Relaxed structures: Pna21 LiB3O5(100) on I-42d CuInSe2(101)

3 cells of LiB3O5(100) on 3 of CuInSe2(101), with [010] along [11-1]; the film is strained by +2.2% and −3.1% in the plane and −0.1% along its normal. The learned potential PET-MAD placed the film on the substrate, for up to three pairs of terminations. DFT then relaxed up to 6 Å on each side of the interface, with the rest of the substrate held and the rest of the film rigid, and the same atoms of each slab alone.

The interface (90 B, 30 Cu, 30 In, 30 Li, 150 O and 60 Se atoms), relaxed in r2SCAN+rVV10:
390
Lattice="-2.893 6.4874 0 -14.4651 -6.4874 0 0 0 60.48" pbc="T T F"
Se -12.857 -4.429 6.693
Se -9.964 2.059 6.693
Se -4.178 2.059 6.693
Cu -14.464 -5.808 7.466
Cu -11.571 0.68 7.466
Cu -5.785 0.68 7.466
Cu -14.17 -3.112 8.061
Cu -8.384 -3.112 8.061
Cu -5.491 3.376 8.061
Se -13.161 -0.758 8.24
Se -7.375 -0.758 8.24
Se -4.482 5.729 8.24
In -11.69 -5.101 8.884
In -8.797 1.387 8.884
In -3.011 1.387 8.884
Se -15.82 -3.203 9.699
Se -10.034 -3.203 9.699
Se -7.141 3.284 9.699
In -11.594 -1.179 10.288
In -5.808 -1.179 10.288
In -2.915 5.309 10.288
Se -13.01 -5.686 11.091
Se -10.117 0.802 11.091
Se -4.331 0.802 11.091
Cu -14.465 -3.834 11.583
Cu -8.679 -3.834 11.583
Cu -5.786 2.654 11.583
Se -13.193 -1.889 12.23
Se -7.407 -1.889 12.23
Se -4.514 4.598 12.23
Cu -14.465 0.055 12.877
Cu -8.679 0.055 12.877
Cu -2.893 0.055 12.877
Se -13.019 1.922 13.368
Se -7.233 1.922 13.368
Se -1.447 1.921 13.368
In -11.572 -2.544 14.172
In -5.786 -2.544 14.172
In -2.893 3.944 14.172
Se -15.737 -0.599 14.819
Se -9.951 -0.599 14.819
Se -4.165 -0.599 14.819
In -14.465 -5.142 15.467
In -11.572 1.345 15.467
In -5.786 1.345 15.467
Se -13.019 -3.12 16.27
Se -7.233 -3.12 16.27
Se -4.34 3.368 16.27
Cu -14.465 -1.253 16.761
Cu -8.679 -1.253 16.761
Cu -2.893 -1.253 16.761
Se -13.193 0.691 17.409
Se -7.407 0.691 17.409
Se -1.621 0.691 17.409
Cu -11.572 -3.852 18.056
Cu -8.679 2.635 18.056
Cu -2.893 2.635 18.056
Se -15.912 -1.986 18.547
Se -10.126 -1.986 18.547
Se -7.233 4.502 18.547
In -14.465 -6.451 19.351
In -11.572 0.037 19.351
In -5.786 0.037 19.351
Se -12.844 -4.506 19.998
Se -9.951 1.981 19.998
Se -4.165 1.981 19.998
In -14.465 -2.562 20.646
In -8.679 -2.562 20.646
In -5.786 3.926 20.646
Se -13.019 -0.54 21.449
Se -7.233 -0.54 21.449
Se -1.447 -0.54 21.449
Cu -11.572 -5.16 21.94
Cu -8.679 1.327 21.94
Cu -2.893 1.327 21.94
Se -10.3 -3.216 22.588
Se -7.407 3.271 22.588
Se -1.621 3.271 22.588
Cu -11.572 -1.272 23.235
Cu -5.786 -1.272 23.235
Cu -2.893 5.216 23.235
Se -15.912 0.595 23.726
Se -10.126 0.595 23.726
Se -4.34 0.595 23.726
In -14.465 -3.87 24.53
In -8.679 -3.87 24.53
In -5.786 2.617 24.53
Se -12.844 -1.926 25.177
Se -7.058 -1.926 25.177
Se -4.165 4.561 25.177
In -14.465 0.018 25.824
In -8.679 0.018 25.824
In -2.893 0.018 25.824
Se -10.138 -4.437 26.611
Se -7.257 2.051 26.626
Se -1.409 2.012 26.656
Cu -11.574 -2.569 27.134
Cu -5.784 -2.548 27.122
Cu -2.888 3.883 27.164
Se -10.323 -0.597 27.749
Se -16.01 -0.681 27.801
Se -4.487 -0.623 27.773
Cu -11.602 1.344 28.411
Cu -14.479 -5.249 28.5
Cu -5.983 1.147 28.463
Se -7.362 -3.169 28.833
Se -4.509 3.098 28.8
Se -12.945 -3.411 28.947
In -14.261 -1.265 29.703
In -2.833 -1.23 29.73
In -8.759 -1.14 29.78
In -2.418 2.635 30.151
Se -12.621 0.593 30.429
Se -1.092 0.512 30.525
Se -7.152 0.785 30.506
In -8.59 2.928 30.757
In -11.413 -4.064 30.966
Se -15.839 -2.081 31.579
Se -4.464 -1.513 31.658
Se -10.336 -1.855 31.769
O -10.004 2.951 32.389
O -12.392 -5 32.645
O -9.243 0.826 33.084
B -10.092 1.903 33.179
O -4.421 3.405 33.198
Li -8.491 -2.651 33.251
O -14.012 -0.457 33.405
B -15.103 0.41 33.395
Li -13.95 -4.51 33.663
B -5.062 4.493 33.806
B -9.427 -0.25 33.885
B -4.558 2.248 33.876
B -14.177 -1.685 33.974
O -1.746 -0.78 33.978
O -13.125 -2.61 34.107
O -8.293 -1.003 34.245
O -3.42 1.497 34.152
O -11.038 1.939 34.239
Li -3.623 -0.416 34.369
O -16.09 0.189 34.397
O -5.715 1.859 34.525
O -6.275 4.159 34.524
O -15.316 -2.033 34.658
O -10.552 -0.345 34.674
B -11.207 0.819 35.023
B -6.464 2.918 35.014
B -16.127 -1.004 35.085
B -12.431 -2.264 35.25
B -2.704 2.123 35.159
B -7.623 -0.394 35.285
O -1.422 1.701 35.434
O -11.21 -2.817 35.588
O -6.318 -0.772 35.57
Li -1.181 -0.296 35.686
O -3.288 3.101 35.868
O -12.974 -1.304 36.027
O -8.207 0.589 35.987
Li -5.834 -2.52 36.095
O -11.975 0.832 36.143
O -7.326 2.77 36.051
O -2.427 5.3 36.19
Li -10.533 -4.479 36.27
B -15.155 -4.099 36.422
B -5.554 0.044 36.432
B -10.395 -2.049 36.455
O -4.249 -0.296 36.502
O -13.898 -4.543 36.551
O -9.133 -2.506 36.555
B -7.446 1.516 36.821
B -2.555 3.952 36.815
B -12.188 -0.46 36.898
O -15.709 -3.105 37.166
O -10.889 -1.048 37.235
O -6.109 1.026 37.178
O -9.937 3.229 37.345
O -5.118 5.408 37.331
O -14.754 1.102 37.359
B -13.151 -4.768 37.743
B -8.331 -2.63 37.74
B -3.486 -0.461 37.732
O -12.944 -0.232 38.121
B -14.271 0.082 38.102
O -8.163 1.782 38.055
B -9.458 2.195 38.069
O -3.323 4.023 38.056
B -4.628 4.391 38.068
O -12.841 -3.469 38.386
O -8.01 -1.323 38.362
O -3.193 0.849 38.363
O -13.9 -5.581 38.711
O -9.078 -3.418 38.711
Li -14.526 -2.545 38.7
O -4.256 -1.256 38.711
Li -9.704 -0.383 38.7
Li -4.882 1.78 38.7
O -15.088 -0.715 38.898
O -10.266 1.447 38.898
O -5.444 3.609 38.898
B -16.305 -0.188 39.334
B -11.483 1.975 39.334
B -6.662 4.137 39.334
B -11.957 -3.436 39.408
B -7.136 -1.273 39.408
B -2.314 0.889 39.408
O -11.53 -2.177 39.836
O -6.708 -0.015 39.836
O -1.886 2.148 39.836
Li -12.53 -0.541 40.046
Li -7.709 1.621 40.046
Li -2.887 3.784 40.046
O -11.488 -4.526 40.051
O -6.667 -2.364 40.051
O -1.845 -0.201 40.051
O -16.924 -0.823 40.379
O -12.102 1.34 40.379
O -7.28 3.502 40.379
B -15.245 -4.246 40.668
O -14.654 -3.022 40.675
B -10.423 -2.084 40.668
O -9.832 -0.859 40.675
B -5.601 0.078 40.668
O -5.01 1.303 40.675
B -10.385 -4.489 41.011
B -5.563 -2.327 41.011
B -0.741 -0.164 41.011
O -14.807 -5.29 41.406
O -9.985 -3.127 41.406
O -5.164 -0.965 41.406
O -13.84 -0.963 41.495
O -9.018 1.199 41.495
O -4.196 3.362 41.495
B -14.241 -2.326 41.884
B -9.419 -0.164 41.884
B -4.597 1.999 41.884
B -14.279 0.08 42.23
O -13.689 1.306 42.221
B -9.458 2.243 42.23
O -8.867 3.468 42.221
B -4.636 4.405 42.23
O -4.045 5.631 42.221
O -13.066 -2.983 42.518
O -8.244 -0.82 42.518
O -3.423 1.342 42.518
O -15.344 -2.37 42.844
O -10.523 -0.208 42.844
O -5.701 1.955 42.844
Li -13.495 -4.865 42.851
Li -8.673 -2.702 42.851
Li -3.852 -0.54 42.851
O -15.385 -0.013 43.064
O -10.563 2.149 43.064
O -5.742 4.312 43.064
B -15.81 -1.276 43.484
B -10.988 0.887 43.484
B -6.167 3.049 43.484
B -12.446 -2.349 43.562
B -7.624 -0.186 43.562
B -2.802 1.976 43.562
O -11.229 -2.878 43.997
O -6.407 -0.715 43.997
O -1.585 1.447 43.997
Li -10.665 -4.707 44.195
Li -5.844 -2.545 44.195
O -12.935 -1.255 44.186
Li -1.022 -0.382 44.195
O -8.113 0.907 44.186
O -3.291 3.07 44.186
O -16.694 -1.313 44.53
O -11.872 0.85 44.53
O -7.05 3.012 44.53
O -13.939 -4.641 44.824
B -15.244 -4.266 44.821
O -9.117 -2.479 44.824
B -10.422 -2.104 44.821
O -4.295 -0.316 44.824
B -5.601 0.059 44.821
B -12.176 -0.465 45.156
B -7.354 1.698 45.156
B -2.533 3.86 45.156
O -15.722 -3.239 45.554
O -10.9 -1.077 45.554
O -14.756 1.087 45.638
O -6.079 1.086 45.554
O -9.934 3.25 45.638
O -5.113 5.412 45.638
B -13.141 -4.792 46.032
B -8.32 -2.629 46.032
B -3.498 -0.467 46.032
O -12.974 -0.32 46.364
B -14.279 0.057 46.367
O -8.152 1.842 46.364
B -9.457 2.22 46.367
O -3.331 4.005 46.364
B -4.636 4.382 46.367
O -12.841 -3.477 46.655
O -8.019 -1.314 46.655
O -3.198 0.848 46.655
O -13.9 -5.581 47.004
O -9.078 -3.418 47.004
Li -14.526 -2.545 46.993
O -4.256 -1.256 47.004
Li -9.704 -0.383 46.993
Li -4.882 1.78 46.993
O -15.088 -0.715 47.191
O -10.266 1.447 47.191
O -5.444 3.609 47.191
B -16.305 -0.188 47.627
B -11.483 1.975 47.627
B -6.662 4.137 47.627
B -11.957 -3.436 47.701
B -7.136 -1.273 47.701
B -2.314 0.889 47.701
O -11.53 -2.177 48.129
O -6.708 -0.015 48.129
O -1.886 2.148 48.129
O -11.488 -4.526 48.343
O -6.667 -2.364 48.343
Li -12.53 -0.541 48.339
O -1.845 -0.201 48.343
Li -7.709 1.621 48.339
Li -2.887 3.784 48.339
O -16.924 -0.823 48.671
O -12.102 1.34 48.671
O -7.28 3.502 48.671
O -14.625 -3.041 48.94
O -9.803 -0.879 48.94
O -4.982 1.283 48.94
B -15.235 -4.257 48.954
B -10.414 -2.095 48.954
B -5.592 0.068 48.954
B -10.38 -4.491 49.302
B -5.559 -2.329 49.302
B -0.737 -0.166 49.302
O -14.824 -5.293 49.714
O -10.002 -3.131 49.714
O -5.18 -0.969 49.714
O -13.842 -0.987 49.814
O -9.02 1.175 49.814
O -4.199 3.338 49.814
B -14.318 -2.337 50.168
B -9.496 -0.174 50.168
B -4.674 1.988 50.168
O -13.642 1.287 50.514
O -8.82 3.45 50.514
O -3.999 5.612 50.514
B -14.246 0.073 50.55
B -9.424 2.235 50.55
B -4.603 4.398 50.55
O -13.286 -3.058 50.942
O -8.464 -0.895 50.942
O -3.643 1.267 50.942
O -15.51 -2.314 51.014
O -10.689 -0.152 51.014
O -5.867 2.011 51.014
Li -13.594 -4.916 51.317
Li -8.772 -2.753 51.317
Li -3.951 -0.591 51.317
O -15.336 0.01 51.417
O -10.514 2.172 51.417
O -5.693 4.334 51.417
B -15.839 -1.232 51.734
B -11.017 0.93 51.734
B -6.195 3.093 51.734
B -12.772 -2.548 52.083
B -7.95 -0.385 52.083
B -3.129 1.777 52.083
Li -10.478 -4.544 52.377
Li -5.656 -2.381 52.377
Li -0.834 -0.219 52.377
O -13.055 -1.246 52.483
O -8.234 0.916 52.483
O -3.412 3.079 52.483
O -11.833 -3.247 52.781
O -16.713 -1.381 52.799
O -7.011 -1.085 52.781
O -11.892 0.782 52.799
O -2.19 1.078 52.781
O -7.07 2.944 52.799
O -14.356 -5.119 52.982
O -9.534 -2.956 52.982
O -4.712 -0.794 52.982
B -12.01 -0.577 53.076
B -7.188 1.585 53.076
B -2.367 3.748 53.076
B -10.703 -2.472 53.237
B -5.881 -0.31 53.237
B -1.06 1.853 53.237
O -15.839 -3.367 53.741
O -11.017 -1.204 53.741
O -6.195 0.958 53.741

The strained slab of Pna21 LiB3O5(100) alone (90 B, 30 Li and 150 O atoms), relaxed in r2SCAN+rVV10:
270
Lattice="-2.893 6.4874 0 -14.4651 -6.4874 0 0 0 33.6" pbc="T T F"
O -13.956 -0.967 6.591
O -9.134 1.196 6.59
O -4.313 3.358 6.591
B -14.692 0.111 7.095
B -9.87 2.273 7.095
B -5.048 4.436 7.096
B -14.161 -2.129 7.245
B -9.339 0.034 7.245
B -4.518 2.196 7.245
O -14.281 1.312 7.338
O -9.46 3.475 7.338
O -4.638 5.637 7.338
O -13.071 -2.949 7.523
O -8.25 -0.787 7.523
O -3.428 1.376 7.523
O -16.023 -0.217 7.558
O -11.202 1.946 7.558
O -6.38 4.109 7.559
O -15.363 -2.471 7.823
O -10.541 -0.309 7.823
O -5.719 1.854 7.824
Li -13.215 -4.834 7.922
Li -8.394 -2.671 7.922
Li -3.572 -0.509 7.923
B -16.136 -1.391 8.239
B -11.314 0.771 8.239
B -6.492 2.934 8.239
B -12.373 -2.401 8.584
B -7.552 -0.238 8.583
B -2.73 1.924 8.583
O -11.107 -2.849 8.896
O -6.287 -0.687 8.896
O -1.465 1.476 8.896
Li -10.726 -4.75 9.008
Li -5.905 -2.587 9.008
Li -1.083 -0.425 9.008
O -12.956 -1.433 9.306
O -8.134 0.731 9.306
O -3.312 2.893 9.306
O -12.033 0.723 9.384
O -7.211 2.886 9.384
O -2.39 5.048 9.385
O -13.847 -4.6 9.804
B -15.156 -4.241 9.765
O -9.025 -2.438 9.803
B -10.335 -2.078 9.765
O -4.204 -0.275 9.804
B -5.513 0.084 9.764
B -12.178 -0.53 10.155
B -7.356 1.633 10.154
B -2.534 3.795 10.155
O -15.674 -3.234 10.504
O -10.852 -1.071 10.504
O -6.031 1.091 10.504
O -14.706 1.075 10.613
O -9.884 3.237 10.613
O -5.063 5.399 10.614
B -13.079 -4.788 11.024
B -8.258 -2.626 11.024
B -3.436 -0.463 11.024
O -12.908 -0.298 11.384
B -14.22 0.065 11.366
O -8.086 1.865 11.384
B -9.398 2.228 11.366
O -3.264 4.027 11.384
B -4.576 4.39 11.366
O -12.786 -3.479 11.65
O -7.964 -1.316 11.65
O -3.142 0.846 11.65
O -13.85 -5.578 11.991
O -9.028 -3.416 11.991
Li -14.476 -2.542 11.98
O -4.206 -1.253 11.991
Li -9.654 -0.38 11.98
Li -4.832 1.783 11.98
O -15.038 -0.713 12.178
O -10.216 1.45 12.178
O -5.394 3.612 12.178
B -16.255 -0.185 12.614
B -11.433 1.978 12.614
B -6.612 4.14 12.614
B -11.907 -3.433 12.688
B -7.085 -1.271 12.688
B -2.264 0.892 12.688
O -11.479 -2.174 13.116
O -6.658 -0.012 13.116
O -1.836 2.151 13.116
O -11.438 -4.524 13.331
O -6.617 -2.361 13.331
Li -12.48 -0.538 13.326
O -1.795 -0.199 13.331
Li -7.659 1.624 13.326
Li -2.837 3.787 13.326
O -16.874 -0.82 13.659
O -12.052 1.342 13.659
O -7.23 3.505 13.659
B -15.195 -4.244 13.948
B -10.373 -2.081 13.948
B -5.551 0.081 13.948
O -14.603 -3.019 13.955
O -9.782 -0.856 13.955
O -4.96 1.306 13.955
B -10.335 -4.486 14.291
B -5.513 -2.324 14.291
B -0.691 -0.161 14.291
O -14.757 -5.287 14.685
O -9.935 -3.124 14.685
O -5.114 -0.962 14.685
O -13.79 -0.961 14.774
O -8.968 1.202 14.774
O -4.146 3.364 14.774
B -14.191 -2.323 15.164
B -9.369 -0.161 15.164
B -4.547 2.002 15.164
B -14.229 0.083 15.51
O -13.639 1.309 15.501
B -9.408 2.245 15.51
O -8.817 3.471 15.501
B -4.586 4.408 15.51
O -3.995 5.634 15.501
O -13.016 -2.98 15.797
O -8.194 -0.818 15.797
O -3.372 1.345 15.797
Li -13.445 -4.862 16.131
Li -8.623 -2.699 16.131
O -15.294 -2.367 16.123
Li -3.802 -0.537 16.131
O -10.473 -0.205 16.123
O -5.651 1.958 16.123
O -15.335 -0.01 16.344
O -10.513 2.152 16.344
O -5.691 4.315 16.344
B -12.396 -2.346 16.842
B -15.76 -1.273 16.764
B -7.574 -0.183 16.842
B -10.938 0.89 16.764
B -2.752 1.979 16.842
B -6.117 3.052 16.764
O -11.178 -2.875 17.276
O -6.357 -0.713 17.276
O -1.535 1.45 17.276
Li -10.615 -4.705 17.475
Li -5.794 -2.542 17.475
O -12.885 -1.252 17.466
Li -0.972 -0.38 17.475
O -8.063 0.91 17.466
O -3.241 3.073 17.466
O -16.644 -1.31 17.81
O -11.822 0.853 17.81
O -7 3.015 17.81
O -13.888 -4.638 18.104
B -15.194 -4.263 18.101
O -9.067 -2.476 18.104
B -10.372 -2.101 18.101
O -4.245 -0.313 18.104
B -5.551 0.062 18.101
B -12.126 -0.462 18.436
B -7.304 1.701 18.436
B -2.482 3.863 18.436
O -15.672 -3.237 18.834
O -10.85 -1.074 18.834
O -6.028 1.088 18.834
O -14.706 1.09 18.917
O -9.884 3.253 18.917
O -5.063 5.415 18.917
B -13.091 -4.789 19.312
B -8.27 -2.626 19.312
B -3.448 -0.464 19.312
O -12.924 -0.317 19.644
B -14.229 0.06 19.647
O -8.102 1.845 19.644
B -9.407 2.222 19.647
O -3.281 4.007 19.644
B -4.586 4.385 19.647
O -12.791 -3.474 19.935
O -7.969 -1.311 19.935
O -3.148 0.851 19.935
O -13.85 -5.578 20.283
O -9.028 -3.416 20.283
Li -14.476 -2.542 20.273
O -4.206 -1.253 20.283
Li -9.654 -0.38 20.273
Li -4.832 1.783 20.273
O -15.038 -0.713 20.471
O -10.216 1.45 20.471
O -5.394 3.612 20.471
B -16.255 -0.185 20.907
B -11.433 1.978 20.907
B -6.612 4.14 20.907
B -11.907 -3.433 20.98
B -7.085 -1.271 20.98
B -2.264 0.892 20.98
O -11.479 -2.174 21.409
O -6.658 -0.012 21.409
O -1.836 2.151 21.409
O -11.438 -4.524 21.623
O -6.617 -2.361 21.623
Li -12.48 -0.538 21.619
O -1.795 -0.199 21.623
Li -7.659 1.624 21.619
Li -2.837 3.787 21.619
O -16.874 -0.82 21.951
O -12.052 1.342 21.951
O -7.23 3.505 21.951
B -15.185 -4.254 22.234
O -14.575 -3.039 22.219
B -10.364 -2.092 22.234
O -9.753 -0.876 22.219
B -5.542 0.071 22.234
O -4.932 1.286 22.219
B -10.33 -4.489 22.582
B -5.508 -2.326 22.582
B -0.687 -0.164 22.582
O -14.774 -5.291 22.993
O -9.952 -3.128 22.993
O -5.13 -0.966 22.993
O -13.792 -0.984 23.094
O -8.97 1.178 23.094
O -4.148 3.341 23.094
B -14.268 -2.334 23.448
B -9.446 -0.172 23.448
B -4.624 1.991 23.448
B -14.196 0.075 23.83
O -13.592 1.29 23.794
B -9.374 2.238 23.83
O -8.77 3.453 23.794
B -4.553 4.4 23.83
O -3.948 5.615 23.794
O -13.236 -3.055 24.222
O -8.414 -0.892 24.222
O -3.593 1.27 24.222
O -15.46 -2.311 24.294
O -10.638 -0.149 24.294
O -5.817 2.013 24.294
Li -13.544 -4.913 24.597
Li -8.722 -2.75 24.597
Li -3.901 -0.588 24.597
O -15.286 0.012 24.696
O -10.464 2.175 24.696
O -5.643 4.337 24.696
B -15.789 -1.229 25.014
B -10.967 0.933 25.014
B -6.145 3.095 25.014
B -12.722 -2.545 25.363
B -7.9 -0.382 25.363
B -3.079 1.78 25.363
Li -10.428 -4.541 25.657
Li -5.606 -2.378 25.657
Li -0.784 -0.216 25.657
O -13.005 -1.243 25.763
O -8.183 0.919 25.763
O -3.362 3.082 25.763
O -11.783 -3.244 26.061
O -16.663 -1.378 26.079
O -6.961 -1.082 26.061
O -11.842 0.784 26.079
O -2.14 1.081 26.061
O -7.02 2.947 26.079
O -14.306 -5.116 26.262
O -9.484 -2.954 26.262
O -4.662 -0.791 26.262
B -11.96 -0.574 26.356
B -7.138 1.588 26.356
B -2.317 3.751 26.356
B -10.653 -2.47 26.516
B -5.831 -0.307 26.516
B -1.009 1.855 26.516
O -15.789 -3.364 27.021
O -10.967 -1.202 27.021
O -6.145 0.961 27.021
